Relaxed structures: BiTeCl on GaS

In the stack, the two sheets are strained by up to about 3% to share a cell.

The stack (Bi3Cl3Ga8S8Te3), relaxed in r2SCAN+rVV10:
25
Lattice="7.2539 0 0 -3.627 6.2821 0 0 0 25.3439" pbc="T T F"
S 0.001 2.094 7.027
S 3.627 2.094 7.024
S -1.813 5.234 7.025
S 1.812 5.236 7.026
Ga 3.625 0.001 8.081
Ga 1.816 3.142 8.079
Ga 5.44 3.14 8.08
Ga 3.627 6.281 8.079
Ga 3.622 0.004 10.522
Ga 1.82 3.143 10.518
Ga 5.439 3.139 10.519
Ga 3.627 6.278 10.517
S 0.009 2.092 11.556
S 3.63 2.097 11.582
S -1.817 5.229 11.572
S 1.807 5.241 11.566
Cl 2.733 0.174 14.917
Cl -0.914 2.267 14.932
Cl 2.737 4.35 14.922
Bi 0.31 0.169 16.581
Bi 3.936 2.264 16.573
Bi 0.309 4.359 16.581
Te 5.147 0.168 18.372
Te 1.517 2.264 18.373
Te -2.107 4.359 18.372
